Relaxed structures from a DFT study of the reaction Te (adatom) + Sb (top layer) → Te (top layer) + Sb (adatom) (incorporation of an adatom) on clean Si(001)-2×1, with its top layer of Sb

They can include metastable forms and reference structures, such as a clean host or a free molecule. Learned potentials proposed many of the starting structures, and made any amorphous part.

A slab (H32Sb16Si96Te), relaxed in r2SCAN+rVV10 with the first 64 atoms held:
145
Lattice="15.3748 0 0 0 15.3748 0 0 0 25" pbc="T T F"
H 1.922 0.789 6
H 5.766 0.789 6
H 9.609 0.789 6
H 13.453 0.789 6
H 1.922 3.055 6
H 5.766 3.055 6
H 9.609 3.055 6
H 13.453 3.055 6
H 1.922 4.633 6
H 5.766 4.633 6
H 9.609 4.633 6
H 13.453 4.633 6
H 1.922 6.899 6
H 5.766 6.899 6
H 9.609 6.899 6
H 13.453 6.899 6
H 1.922 8.476 6
H 5.766 8.476 6
H 9.609 8.476 6
H 13.453 8.476 6
H 1.922 10.742 6
H 5.766 10.742 6
H 9.609 10.742 6
H 13.453 10.742 6
H 1.922 12.32 6
H 5.766 12.32 6
H 9.609 12.32 6
H 13.453 12.32 6
H 1.922 14.586 6
H 5.766 14.586 6
H 9.609 14.586 6
H 13.453 14.586 6
Si 1.922 1.922 6.968
Si 5.766 1.922 6.968
Si 9.609 1.922 6.968
Si 13.453 1.922 6.968
Si 1.922 5.766 6.968
Si 5.766 5.766 6.968
Si 9.609 5.766 6.968
Si 13.453 5.766 6.968
Si 1.922 9.609 6.968
Si 5.766 9.609 6.968
Si 9.609 9.609 6.968
Si 13.453 9.609 6.968
Si 1.922 13.453 6.968
Si 5.766 13.453 6.968
Si 9.609 13.453 6.968
Si 13.453 13.453 6.968
Si 0 1.922 8.327
Si 3.844 1.922 8.327
Si 7.687 1.922 8.327
Si 11.531 1.922 8.327
Si 0 5.766 8.327
Si 3.844 5.766 8.327
Si 7.687 5.766 8.327
Si 11.531 5.766 8.327
Si 0 9.609 8.327
Si 3.844 9.609 8.327
Si 7.687 9.609 8.327
Si 11.531 9.609 8.327
Si 0 13.453 8.327
Si 3.844 13.453 8.327
Si 7.687 13.453 8.327
Si 11.531 13.453 8.327
Si 3.872 0 9.686
Si 7.659 0 9.686
Si 11.56 0 9.686
Si 15.345 0 9.686
Si 3.856 3.847 9.693
Si 7.675 3.847 9.693
Si 11.541 3.839 9.673
Si 15.365 3.839 9.673
Si 3.868 7.687 9.684
Si 7.663 7.687 9.684
Si 11.558 7.687 9.682
Si 15.348 7.687 9.682
Si 3.857 11.527 9.693
Si 7.675 11.527 9.693
Si 11.541 11.536 9.673
Si 15.365 11.536 9.673
Si 1.921 0 10.972
Si 9.61 0 10.972
Si 13.453 3.796 11.045
Si 1.911 3.871 11.011
Si 9.62 3.871 11.011
Si 1.92 7.687 10.977
Si 9.611 7.687 10.977
Si 1.911 11.504 11.011
Si 9.62 11.503 11.011
Si 13.453 11.579 11.045
Si 5.765 0 11.119
Si 13.453 0 11.12
Si 5.766 3.829 11.096
Si 5.765 7.687 11.103
Si 13.453 7.687 11.103
Si 5.766 11.546 11.096
Si 1.92 1.925 12.297
Si 9.611 1.925 12.298
Si 1.92 13.45 12.298
Si 9.611 13.45 12.297
Si 13.453 5.69 12.407
Si 1.9 5.809 12.355
Si 9.631 5.809 12.356
Si 1.9 9.566 12.356
Si 9.631 9.566 12.355
Si 13.453 9.684 12.407
Si 5.766 1.922 12.517
Si 13.453 1.924 12.508
Si 5.766 5.746 12.473
Si 5.766 9.629 12.473
Si 5.766 13.453 12.517
Si 13.453 13.451 12.508
Si 0.105 1.93 13.748
Si 11.426 1.93 13.748
Si 3.776 5.744 13.744
Si 7.756 5.744 13.744
Si 0.005 5.767 13.741
Si 11.527 5.766 13.742
Si 0.004 9.609 13.741
Si 3.775 9.631 13.745
Si 7.756 9.631 13.744
Si 11.527 9.608 13.741
Si 0.105 13.445 13.747
Si 11.426 13.444 13.748
Si 3.734 1.926 13.75
Si 7.797 1.926 13.751
Si 3.734 13.449 13.751
Si 7.797 13.449 13.75
Sb 0.438 0 15.428
Sb 3.39 0 15.43
Sb 8.141 0 15.431
Sb 11.094 0 15.428
Sb 3.399 3.845 15.443
Sb 8.131 3.845 15.443
Sb 0.444 3.859 15.428
Sb 11.086 3.859 15.429
Sb 3.42 7.687 15.384
Sb 8.111 7.687 15.384
Sb 11.966 7.687 15.415
Sb 14.941 7.688 15.415
Sb 0.444 11.516 15.428
Sb 3.399 11.53 15.443
Sb 8.132 11.53 15.443
Sb 11.086 11.515 15.429
Te 5.766 7.687 16.879

A slab (H32Sb16Si96Te), relaxed in r2SCAN+rVV10 with the first 64 atoms held:
145
Lattice="15.3748 0 0 0 15.3748 0 0 0 25" pbc="T T F"
H 1.922 0.789 6
H 5.766 0.789 6
H 9.609 0.789 6
H 13.453 0.789 6
H 1.922 3.055 6
H 5.766 3.055 6
H 9.609 3.055 6
H 13.453 3.055 6
H 1.922 4.633 6
H 5.766 4.633 6
H 9.609 4.633 6
H 13.453 4.633 6
H 1.922 6.899 6
H 5.766 6.899 6
H 9.609 6.899 6
H 13.453 6.899 6
H 1.922 8.476 6
H 5.766 8.476 6
H 9.609 8.476 6
H 13.453 8.476 6
H 1.922 10.742 6
H 5.766 10.742 6
H 9.609 10.742 6
H 13.453 10.742 6
H 1.922 12.32 6
H 5.766 12.32 6
H 9.609 12.32 6
H 13.453 12.32 6
H 1.922 14.586 6
H 5.766 14.586 6
H 9.609 14.586 6
H 13.453 14.586 6
Si 1.922 1.922 6.968
Si 5.766 1.922 6.968
Si 9.609 1.922 6.968
Si 13.453 1.922 6.968
Si 1.922 5.766 6.968
Si 5.766 5.766 6.968
Si 9.609 5.766 6.968
Si 13.453 5.766 6.968
Si 1.922 9.609 6.968
Si 5.766 9.609 6.968
Si 9.609 9.609 6.968
Si 13.453 9.609 6.968
Si 1.922 13.453 6.968
Si 5.766 13.453 6.968
Si 9.609 13.453 6.968
Si 13.453 13.453 6.968
Si 0 1.922 8.327
Si 3.844 1.922 8.327
Si 7.687 1.922 8.327
Si 11.531 1.922 8.327
Si 0 5.766 8.327
Si 3.844 5.766 8.327
Si 7.687 5.766 8.327
Si 11.531 5.766 8.327
Si 0 9.609 8.327
Si 3.844 9.609 8.327
Si 7.687 9.609 8.327
Si 11.531 9.609 8.327
Si 0 13.453 8.327
Si 3.844 13.453 8.327
Si 7.687 13.453 8.327
Si 11.531 13.453 8.327
Si 3.874 0 9.686
Si 7.661 0 9.687
Si 11.558 0 9.687
Si 15.344 0 9.686
Si 3.865 3.839 9.674
Si 7.672 3.847 9.692
Si 11.546 3.847 9.692
Si 15.354 3.839 9.674
Si 3.87 7.687 9.681
Si 7.657 7.687 9.685
Si 11.561 7.687 9.685
Si 15.348 7.687 9.681
Si 3.865 11.536 9.674
Si 7.672 11.527 9.692
Si 11.546 11.527 9.692
Si 15.354 11.536 9.674
Si 1.922 0 10.969
Si 9.609 0 10.979
Si 1.922 3.843 10.968
Si 9.609 3.875 11.019
Si 1.922 7.687 10.968
Si 9.609 7.687 10.972
Si 1.922 11.532 10.968
Si 9.609 11.499 11.018
Si 5.768 0 11.119
Si 13.451 0 11.119
Si 5.756 3.824 11.088
Si 13.462 3.824 11.088
Si 5.761 7.687 11.11
Si 13.457 7.687 11.11
Si 5.757 11.551 11.088
Si 13.462 11.551 11.088
Si 1.922 1.922 12.29
Si 9.609 1.928 12.305
Si 1.922 5.765 12.288
Si 1.922 9.61 12.288
Si 9.609 13.447 12.305
Si 1.922 13.453 12.29
Si 9.609 5.818 12.358
Si 9.609 9.556 12.358
Si 5.767 1.923 12.515
Si 13.452 1.923 12.515
Si 5.746 5.734 12.471
Si 13.473 5.734 12.472
Si 5.746 9.64 12.471
Si 13.472 9.64 12.471
Si 5.767 13.452 12.515
Si 13.452 13.451 12.515
Si 0.109 1.923 13.743
Si 3.735 1.923 13.743
Si 0.106 5.762 13.734
Si 3.738 5.761 13.733
Si 7.73 5.752 13.749
Si 11.488 5.751 13.749
Si 0.106 9.613 13.733
Si 3.738 9.613 13.734
Si 7.73 9.623 13.749
Si 11.488 9.622 13.749
Si 0.109 13.452 13.743
Si 3.735 13.451 13.743
Si 7.794 1.936 13.757
Si 11.425 1.935 13.757
Si 7.794 13.439 13.757
Si 11.424 13.438 13.757
Sb 0.446 0 15.425
Sb 3.398 0 15.425
Sb 8.133 0 15.431
Sb 11.085 0 15.431
Sb 0.446 3.847 15.424
Sb 3.397 3.847 15.424
Sb 0.432 7.688 15.414
Sb 3.411 7.687 15.414
Sb 7.287 7.688 15.384
Sb 11.931 7.687 15.385
Sb 0.446 11.528 15.424
Sb 3.398 11.528 15.424
Sb 8.143 3.858 15.453
Sb 11.076 3.857 15.453
Sb 8.142 11.517 15.453
Sb 11.076 11.516 15.453
Te 9.609 7.689 16.921

A slab (H32Sb16Si96Te), relaxed in r2SCAN+rVV10 with the first 64 atoms held:
145
Lattice="15.3748 0 0 0 15.3748 0 0 0 25" pbc="T T F"
H 1.922 0.789 6
H 5.766 0.789 6
H 9.609 0.789 6
H 13.453 0.789 6
H 1.922 3.055 6
H 5.766 3.055 6
H 9.609 3.055 6
H 13.453 3.055 6
H 1.922 4.633 6
H 5.766 4.633 6
H 9.609 4.633 6
H 13.453 4.633 6
H 1.922 6.899 6
H 5.766 6.899 6
H 9.609 6.899 6
H 13.453 6.899 6
H 1.922 8.476 6
H 5.766 8.476 6
H 9.609 8.476 6
H 13.453 8.476 6
H 1.922 10.742 6
H 5.766 10.742 6
H 9.609 10.742 6
H 13.453 10.742 6
H 1.922 12.32 6
H 5.766 12.32 6
H 9.609 12.32 6
H 13.453 12.32 6
H 1.922 14.586 6
H 5.766 14.586 6
H 9.609 14.586 6
H 13.453 14.586 6
Si 1.922 1.922 6.968
Si 5.766 1.922 6.968
Si 9.609 1.922 6.968
Si 13.453 1.922 6.968
Si 1.922 5.766 6.968
Si 5.766 5.766 6.968
Si 9.609 5.766 6.968
Si 13.453 5.766 6.968
Si 1.922 9.609 6.968
Si 5.766 9.609 6.968
Si 9.609 9.609 6.968
Si 13.453 9.609 6.968
Si 1.922 13.453 6.968
Si 5.766 13.453 6.968
Si 9.609 13.453 6.968
Si 13.453 13.453 6.968
Si 0 1.922 8.327
Si 3.844 1.922 8.327
Si 7.687 1.922 8.327
Si 11.531 1.922 8.327
Si 0 5.766 8.327
Si 3.844 5.766 8.327
Si 7.687 5.766 8.327
Si 11.531 5.766 8.327
Si 0 9.609 8.327
Si 3.844 9.609 8.327
Si 7.687 9.609 8.327
Si 11.531 9.609 8.327
Si 0 13.453 8.327
Si 3.844 13.453 8.327
Si 7.687 13.453 8.327
Si 11.531 13.453 8.327
Si 3.868 0 9.691
Si 7.654 0 9.688
Si 11.559 0 9.688
Si 15.348 0 9.688
Si 3.863 3.846 9.69
Si 7.672 3.848 9.692
Si 11.538 3.836 9.667
Si 15.37 3.841 9.677
Si 3.871 7.687 9.687
Si 7.655 7.687 9.689
Si 11.561 7.687 9.677
Si 15.352 7.687 9.68
Si 3.863 11.528 9.69
Si 7.672 11.527 9.692
Si 11.539 11.539 9.667
Si 15.37 11.534 9.677
Si 1.918 0 10.985
Si 9.605 0 10.973
Si 13.445 3.784 11.037
Si 1.924 3.87 11.009
Si 9.619 3.869 11.002
Si 1.92 7.687 10.981
Si 9.614 7.687 10.967
Si 1.924 11.505 11.01
Si 9.619 11.506 11.002
Si 13.445 11.591 11.038
Si 5.762 0 11.127
Si 13.453 0 11.12
Si 5.768 3.834 11.102
Si 5.761 7.687 11.123
Si 13.455 7.687 11.095
Si 5.768 11.54 11.102
Si 1.916 1.93 12.307
Si 9.607 1.927 12.295
Si 9.644 5.808 12.34
Si 9.645 9.567 12.34
Si 1.917 13.445 12.307
Si 9.608 13.448 12.295
Si 13.443 5.681 12.386
Si 1.934 5.806 12.353
Si 1.934 9.569 12.354
Si 13.442 9.693 12.387
Si 5.754 1.928 12.523
Si 13.458 1.92 12.511
Si 5.744 5.744 12.499
Si 5.743 9.631 12.499
Si 5.754 13.447 12.523
Si 13.459 13.454 12.511
Si 7.792 1.934 13.748
Si 11.425 1.926 13.74
Si 0.014 5.677 13.682
Si 7.775 5.753 13.729
Si 11.523 5.762 13.743
Si 7.774 9.622 13.729
Si 11.523 9.612 13.744
Si 0.013 9.697 13.682
Si 7.793 13.441 13.747
Si 11.425 13.448 13.74
Si 3.725 1.944 13.766
Si 0.103 1.951 13.763
Si 3.763 5.781 13.81
Si 3.763 9.592 13.81
Si 0.103 13.425 13.763
Si 3.726 13.429 13.767
Sb 14.917 7.687 15.188
Te 7.996 7.688 15.344
Sb 0.439 0 15.426
Sb 3.385 -0.001 15.43
Sb 8.141 0 15.429
Sb 11.088 0 15.426
Sb 8.151 3.862 15.444
Sb 11.098 3.853 15.43
Sb 11.877 7.686 15.439
Sb 8.152 11.513 15.443
Sb 11.099 11.522 15.429
Sb 0.441 3.878 15.478
Sb 3.364 3.855 15.479
Sb 3.908 7.686 15.526
Sb 0.44 11.497 15.477
Sb 3.363 11.518 15.479
Sb 1.587 7.685 17.1

A slab (H32Sb16Si96Te), relaxed in r2SCAN+rVV10 with the first 64 atoms held:
145
Lattice="15.3748 0 0 0 15.3748 0 0 0 25" pbc="T T F"
H 1.922 0.789 6
H 5.766 0.789 6
H 9.609 0.789 6
H 13.453 0.789 6
H 1.922 3.055 6
H 5.766 3.055 6
H 9.609 3.055 6
H 13.453 3.055 6
H 1.922 4.633 6
H 5.766 4.633 6
H 9.609 4.633 6
H 13.453 4.633 6
H 1.922 6.899 6
H 5.766 6.899 6
H 9.609 6.899 6
H 13.453 6.899 6
H 1.922 8.476 6
H 5.766 8.476 6
H 9.609 8.476 6
H 13.453 8.476 6
H 1.922 10.742 6
H 5.766 10.742 6
H 9.609 10.742 6
H 13.453 10.742 6
H 1.922 12.32 6
H 5.766 12.32 6
H 9.609 12.32 6
H 13.453 12.32 6
H 1.922 14.586 6
H 5.766 14.586 6
H 9.609 14.586 6
H 13.453 14.586 6
Si 1.922 1.922 6.968
Si 5.766 1.922 6.968
Si 9.609 1.922 6.968
Si 13.453 1.922 6.968
Si 1.922 5.766 6.968
Si 5.766 5.766 6.968
Si 9.609 5.766 6.968
Si 13.453 5.766 6.968
Si 1.922 9.609 6.968
Si 5.766 9.609 6.968
Si 9.609 9.609 6.968
Si 13.453 9.609 6.968
Si 1.922 13.453 6.968
Si 5.766 13.453 6.968
Si 9.609 13.453 6.968
Si 13.453 13.453 6.968
Si 0 1.922 8.327
Si 3.844 1.922 8.327
Si 7.687 1.922 8.327
Si 11.531 1.922 8.327
Si 0 5.766 8.327
Si 3.844 5.766 8.327
Si 7.687 5.766 8.327
Si 11.531 5.766 8.327
Si 0 9.609 8.327
Si 3.844 9.609 8.327
Si 7.687 9.609 8.327
Si 11.531 9.609 8.327
Si 0 13.453 8.327
Si 3.844 13.453 8.327
Si 7.687 13.453 8.327
Si 11.531 13.453 8.327
Si 3.872 0 9.688
Si 7.66 0 9.686
Si 11.558 0 9.688
Si 15.344 0 9.686
Si 3.869 3.836 9.666
Si 7.675 3.848 9.693
Si 11.541 3.847 9.691
Si 15.35 3.84 9.677
Si 3.871 7.687 9.68
Si 7.667 7.687 9.69
Si 11.56 7.687 9.686
Si 15.346 7.687 9.681
Si 3.87 11.539 9.666
Si 7.675 11.526 9.693
Si 11.541 11.528 9.691
Si 15.351 11.534 9.677
Si 1.919 0 10.973
Si 9.607 0 10.978
Si 1.932 3.833 10.959
Si 9.607 3.884 11.026
Si 1.921 7.687 10.966
Si 9.617 7.688 10.987
Si 1.932 11.541 10.958
Si 9.607 11.491 11.026
Si 5.769 0 11.119
Si 13.452 0 11.121
Si 5.756 3.821 11.081
Si 13.451 3.825 11.088
Si 5.762 7.687 11.108
Si 13.456 7.687 11.112
Si 13.451 11.549 11.088
Si 5.757 11.553 11.081
Si 1.919 1.922 12.294
Si 9.609 1.929 12.301
Si 1.94 5.755 12.273
Si 1.94 9.62 12.272
Si 9.609 13.446 12.301
Si 1.919 13.452 12.294
Si 9.642 5.822 12.384
Si 9.641 9.553 12.384
Si 5.766 1.924 12.514
Si 13.45 1.924 12.516
Si 5.743 5.731 12.463
Si 13.444 5.734 12.471
Si 5.743 9.644 12.463
Si 13.443 9.641 12.47
Si 5.766 13.451 12.513
Si 13.45 13.451 12.516
Si 3.733 1.922 13.743
Si 0.098 5.673 13.674
Si 3.747 5.751 13.741
Si 7.724 5.755 13.736
Si 3.747 9.624 13.741
Si 7.724 9.62 13.736
Si 0.098 9.701 13.673
Si 3.734 13.451 13.743
Si 0.106 1.932 13.75
Si 7.794 1.938 13.754
Si 11.421 1.932 13.755
Si 11.504 5.788 13.815
Si 11.503 9.586 13.815
Si 0.107 13.442 13.75
Si 7.794 13.437 13.754
Si 11.421 13.442 13.755
Sb 0.475 7.688 15.188
Te 7.435 7.687 15.348
Sb 0.447 0 15.424
Sb 3.396 -0.001 15.428
Sb 8.132 0 15.434
Sb 11.08 0 15.431
Sb 3.397 3.84 15.432
Sb 8.144 3.868 15.449
Sb 3.505 7.687 15.434
Sb 3.396 11.534 15.432
Sb 8.146 11.507 15.448
Sb 11.101 3.846 15.46
Sb 0.433 3.851 15.456
Sb 0.433 11.523 15.456
Sb 11.102 11.528 15.46
Sb 11.473 7.687 15.551
Sb 13.809 7.687 17.094

A slab (H32Sb16Si96Te), relaxed in r2SCAN+rVV10 with the first 64 atoms held:
145
Lattice="15.3748 0 0 0 15.3748 0 0 0 25" pbc="T T F"
H 1.922 0.789 6
H 5.766 0.789 6
H 9.609 0.789 6
H 13.453 0.789 6
H 1.922 3.055 6
H 5.766 3.055 6
H 9.609 3.055 6
H 13.453 3.055 6
H 1.922 4.633 6
H 5.766 4.633 6
H 9.609 4.633 6
H 13.453 4.633 6
H 1.922 6.899 6
H 5.766 6.899 6
H 9.609 6.899 6
H 13.453 6.899 6
H 1.922 8.476 6
H 5.766 8.476 6
H 9.609 8.476 6
H 13.453 8.476 6
H 1.922 10.742 6
H 5.766 10.742 6
H 9.609 10.742 6
H 13.453 10.742 6
H 1.922 12.32 6
H 5.766 12.32 6
H 9.609 12.32 6
H 13.453 12.32 6
H 1.922 14.586 6
H 5.766 14.586 6
H 9.609 14.586 6
H 13.453 14.586 6
Si 1.922 1.922 6.968
Si 5.766 1.922 6.968
Si 9.609 1.922 6.968
Si 13.453 1.922 6.968
Si 1.922 5.766 6.968
Si 5.766 5.766 6.968
Si 9.609 5.766 6.968
Si 13.453 5.766 6.968
Si 1.922 9.609 6.968
Si 5.766 9.609 6.968
Si 9.609 9.609 6.968
Si 13.453 9.609 6.968
Si 1.922 13.453 6.968
Si 5.766 13.453 6.968
Si 9.609 13.453 6.968
Si 13.453 13.453 6.968
Si 0 1.922 8.327
Si 3.844 1.922 8.327
Si 7.687 1.922 8.327
Si 11.531 1.922 8.327
Si 0 5.766 8.327
Si 3.844 5.766 8.327
Si 7.687 5.766 8.327
Si 11.531 5.766 8.327
Si 0 9.609 8.327
Si 3.844 9.609 8.327
Si 7.687 9.609 8.327
Si 11.531 9.609 8.327
Si 0 13.453 8.327
Si 3.844 13.453 8.327
Si 7.687 13.453 8.327
Si 11.531 13.453 8.327
Si 3.871 0 9.687
Si 7.658 0 9.688
Si 11.56 0 9.688
Si 15.346 0 9.687
Si 3.852 3.847 9.692
Si 7.673 3.848 9.693
Si 11.543 3.839 9.674
Si 15.365 3.838 9.672
Si 3.864 7.687 9.684
Si 7.658 7.687 9.683
Si 11.564 7.687 9.68
Si 15.35 7.687 9.683
Si 3.852 11.528 9.692
Si 7.673 11.527 9.693
Si 11.543 11.536 9.674
Si 15.366 11.536 9.672
Si 1.922 0 10.975
Si 9.608 0 10.975
Si 13.455 3.796 11.046
Si 1.909 3.874 11.011
Si 9.62 3.869 11.008
Si 1.92 7.688 10.984
Si 9.612 7.687 10.966
Si 1.909 11.501 11.011
Si 9.62 11.504 11.008
Si 13.455 11.579 11.046
Si 5.765 0 11.122
Si 13.453 0 11.12
Si 5.763 3.827 11.093
Si 5.762 7.687 11.104
Si 13.456 7.688 11.105
Si 5.763 11.548 11.093
Si 1.919 1.927 12.296
Si 9.61 1.927 12.3
Si 9.651 5.814 12.347
Si 9.65 9.56 12.347
Si 1.919 13.448 12.297
Si 9.611 13.447 12.3
Si 13.461 5.69 12.409
Si 1.904 5.806 12.358
Si 1.904 9.569 12.358
Si 13.46 9.685 12.41
Si 5.759 1.924 12.52
Si 13.456 1.923 12.508
Si 5.738 5.742 12.472
Si 5.737 9.633 12.472
Si 5.759 13.451 12.52
Si 13.456 13.451 12.508
Si 0.107 1.933 13.749
Si 11.427 1.93 13.747
Si 7.756 5.699 13.7
Si 0.011 5.768 13.745
Si 11.538 5.771 13.746
Si 0.011 9.607 13.745
Si 11.537 9.602 13.746
Si 7.755 9.676 13.699
Si 0.107 13.442 13.749
Si 11.426 13.443 13.747
Si 3.729 1.932 13.755
Si 7.794 1.936 13.752
Si 3.763 5.76 13.769
Si 3.763 9.614 13.77
Si 3.729 13.442 13.755
Si 7.794 13.439 13.751
Te 7.933 7.688 15.317
Sb 0.438 0 15.428
Sb 3.389 0 15.43
Sb 8.143 -0.001 15.431
Sb 11.094 -0.001 15.429
Sb 0.439 3.86 15.434
Sb 11.093 3.861 15.429
Sb 3.438 7.687 15.418
Sb 11.984 7.687 15.419
Sb 14.949 7.688 15.421
Sb 0.439 11.515 15.434
Sb 11.092 11.512 15.429
Sb 3.396 3.848 15.455
Sb 8.133 3.859 15.46
Sb 3.396 11.526 15.455
Sb 8.133 11.516 15.459
Sb 5.726 7.682 17.015

A slab (H32Sb16Si96Te), relaxed in r2SCAN+rVV10 with the first 64 atoms held:
145
Lattice="15.3748 0 0 0 15.3748 0 0 0 25" pbc="T T F"
H 1.922 0.789 6
H 5.766 0.789 6
H 9.609 0.789 6
H 13.453 0.789 6
H 1.922 3.055 6
H 5.766 3.055 6
H 9.609 3.055 6
H 13.453 3.055 6
H 1.922 4.633 6
H 5.766 4.633 6
H 9.609 4.633 6
H 13.453 4.633 6
H 1.922 6.899 6
H 5.766 6.899 6
H 9.609 6.899 6
H 13.453 6.899 6
H 1.922 8.476 6
H 5.766 8.476 6
H 9.609 8.476 6
H 13.453 8.476 6
H 1.922 10.742 6
H 5.766 10.742 6
H 9.609 10.742 6
H 13.453 10.742 6
H 1.922 12.32 6
H 5.766 12.32 6
H 9.609 12.32 6
H 13.453 12.32 6
H 1.922 14.586 6
H 5.766 14.586 6
H 9.609 14.586 6
H 13.453 14.586 6
Si 1.922 1.922 6.968
Si 5.766 1.922 6.968
Si 9.609 1.922 6.968
Si 13.453 1.922 6.968
Si 1.922 5.766 6.968
Si 5.766 5.766 6.968
Si 9.609 5.766 6.968
Si 13.453 5.766 6.968
Si 1.922 9.609 6.968
Si 5.766 9.609 6.968
Si 9.609 9.609 6.968
Si 13.453 9.609 6.968
Si 1.922 13.453 6.968
Si 5.766 13.453 6.968
Si 9.609 13.453 6.968
Si 13.453 13.453 6.968
Si 0 1.922 8.327
Si 3.844 1.922 8.327
Si 7.687 1.922 8.327
Si 11.531 1.922 8.327
Si 0 5.766 8.327
Si 3.844 5.766 8.327
Si 7.687 5.766 8.327
Si 11.531 5.766 8.327
Si 0 9.609 8.327
Si 3.844 9.609 8.327
Si 7.687 9.609 8.327
Si 11.531 9.609 8.327
Si 0 13.453 8.327
Si 3.844 13.453 8.327
Si 7.687 13.453 8.327
Si 11.531 13.453 8.327
Si 7.673 0.003 9.696
Si 11.544 0.003 9.696
Si 3.87 3.843 9.683
Si 7.661 3.844 9.688
Si 11.562 3.843 9.687
Si 15.349 3.842 9.681
Si 3.857 7.694 9.668
Si 7.672 7.684 9.687
Si 11.552 7.684 9.687
Si 15.358 7.694 9.669
Si 3.87 11.531 9.684
Si 7.66 11.529 9.688
Si 11.559 11.53 9.687
Si 15.343 11.53 9.686
Si 3.866 15.37 9.677
Si 15.352 15.37 9.676
Si 1.921 0.003 10.969
Si 9.608 0.034 11.029
Si 1.922 3.841 10.971
Si 9.612 3.83 10.98
Si 9.612 7.646 11.008
Si 1.921 7.685 10.97
Si 1.92 11.534 10.969
Si 9.61 11.534 10.981
Si 5.763 3.837 11.112
Si 13.459 3.837 11.11
Si 5.75 7.708 11.07
Si 13.468 7.708 11.078
Si 5.765 11.54 11.118
Si 13.449 11.533 11.123
Si 5.759 15.363 11.094
Si 13.46 15.36 11.092
Si 1.921 1.922 12.297
Si 1.923 5.763 12.292
Si 1.917 9.61 12.285
Si 9.629 9.591 12.293
Si 1.919 13.456 12.289
Si 9.608 13.456 12.315
Si 9.61 1.968 12.384
Si 9.633 5.713 12.356
Si 5.757 1.893 12.488
Si 13.462 1.89 12.484
Si 5.726 5.809 12.453
Si 13.482 5.802 12.451
Si 5.736 9.603 12.498
Si 13.452 9.603 12.508
Si 5.764 13.458 12.52
Si 13.449 13.457 12.517
Si 0.1 1.924 13.738
Si 3.742 1.924 13.738
Si 7.718 5.663 13.701
Si 11.521 5.707 13.749
Si 0.101 5.758 13.73
Si 3.736 5.761 13.742
Si 0.106 9.61 13.74
Si 3.719 9.608 13.75
Si 7.784 9.642 13.71
Si 0.107 13.459 13.744
Si 3.731 13.459 13.744
Si 7.732 1.938 13.78
Si 11.489 1.925 13.78
Si 11.43 9.571 13.768
Si 7.79 13.472 13.767
Si 11.424 13.468 13.767
Te 8.182 7.636 15.327
Sb 0.444 0.007 15.426
Sb 3.395 0.007 15.427
Sb 0.423 3.845 15.422
Sb 3.418 3.841 15.425
Sb 11.907 3.831 15.445
Sb 0.431 7.68 15.414
Sb 3.381 7.68 15.427
Sb 0.443 11.532 15.423
Sb 3.394 11.536 15.427
Sb 8.139 11.519 15.443
Sb 11.091 11.517 15.432
Sb 8.144 0.022 15.473
Sb 11.075 0.014 15.469
Sb 7.332 3.852 15.464
Sb 11.087 7.597 15.462
Sb 9.625 4.135 17.039
